Relaxed point defects in SrBi2Se4 (Pnma)

Each is one defect in a periodic cell, named by the atoms that it adds and removes. Nearby atoms may have rearranged, and its site needn't be the most stable one. Unless it was free, the lattice is the bulk crystal's, which may come from another functional.

One Bi vacancy (Bi23Se48Sr12), relaxed in r2SCAN+rVV10:
83
Lattice="0 -12.5655 0 -12.7459 -25.131 0 0 -25.131 -15.243" pbc="T T T"
Se -4.684 -40.864 -14.651
Se -4.673 -45.03 -14.63
Se -4.679 -36.668 -14.616
Se -1.211 -36.658 -14.081
Se -1.238 -32.479 -14.021
Se -1.232 -28.244 -14.042
Bi -7.394 -49.257 -13.782
Bi -7.358 -45.024 -13.8
Bi -7.357 -40.829 -13.746
Bi -11.954 -51.307 -13.616
Bi -11.932 -47.136 -13.572
Bi -11.961 -55.514 -13.505
Sr -3.335 -38.73 -12.654
Sr -3.289 -34.557 -12.687
Sr -3.369 -30.334 -12.68
Se -10.131 -49.205 -12.558
Se -10.136 -45.015 -12.57
Se -10.146 -40.875 -12.595
Se -6.798 -42.927 -11.931
Se -6.862 -38.707 -11.863
Se -6.852 -34.586 -11.927
Se -0.462 -30.363 -10.909
Se -0.397 -26.159 -10.921
Se -0.394 -21.989 -10.923
Se -3.738 -32.377 -10.356
Sr -9.842 -38.823 -10.282
Se -3.775 -28.179 -10.26
Sr -9.694 -47.071 -10.198
Sr -9.664 -42.939 -10.206
Se -3.686 -36.625 -10.249
Bi -5.492 -34.477 -9.396
Bi -5.565 -30.335 -9.222
Bi -1.028 -28.223 -9.077
Bi -5.511 -26.144 -9.12
Bi -1.033 -19.933 -9.083
Bi -0.935 -24.075 -9.041
Se -7.59 -40.753 -8.797
Se -7.582 -32.402 -8.836
Se -11.054 -45.035 -8.221
Se -11.039 -40.877 -8.235
Se -10.86 -36.66 -8.241
Se -7.249 -36.321 -7.924
Se -1.525 -26.143 -7.001
Se -1.808 -22.015 -7.013
Se -1.611 -17.801 -7.044
Se -5.639 -22.58 -6.624
Se -5.05 -30.53 -6.434
Se -4.951 -26.455 -6.421
Bi -11.656 -42.955 -6.149
Bi -11.477 -38.782 -6.111
Bi -11.598 -34.54 -6.069
Bi -7.244 -32.514 -5.909
Bi -7.088 -28.202 -5.902
Sr -3.17 -24.174 -5.113
Sr -2.912 -15.763 -5.065
Sr -2.848 -19.858 -5.004
Se -9.032 -34.473 -4.916
Se -8.93 -30.439 -4.93
Se -8.857 -26.299 -4.924
Se -12.284 -40.858 -4.33
Se -12.081 -36.688 -4.287
Se -12.38 -32.456 -4.333
Se -5.958 -24.11 -3.394
Se -5.761 -19.983 -3.413
Se -5.845 -28.29 -3.305
Sr -9.166 -24.103 -2.739
Se -2.545 -22.07 -2.749
Se -2.54 -13.611 -2.733
Sr -9.466 -32.48 -2.564
Sr -9.387 -28.301 -2.591
Se -2.553 -17.803 -2.639
Bi -0.732 -11.536 -1.759
Bi -0.74 -15.703 -1.67
Bi -5.321 -22.108 -1.568
Bi -5.312 -13.544 -1.556
Bi -0.764 -7.367 -1.62
Bi -5.295 -17.841 -1.472
Se -11.476 -34.566 -1.198
Se -11.513 -30.399 -1.174
Se -11.444 -26.206 -1.21
Se -7.998 -26.184 -0.627
Se -8.002 -21.991 -0.644
Se -8.009 -17.817 -0.611
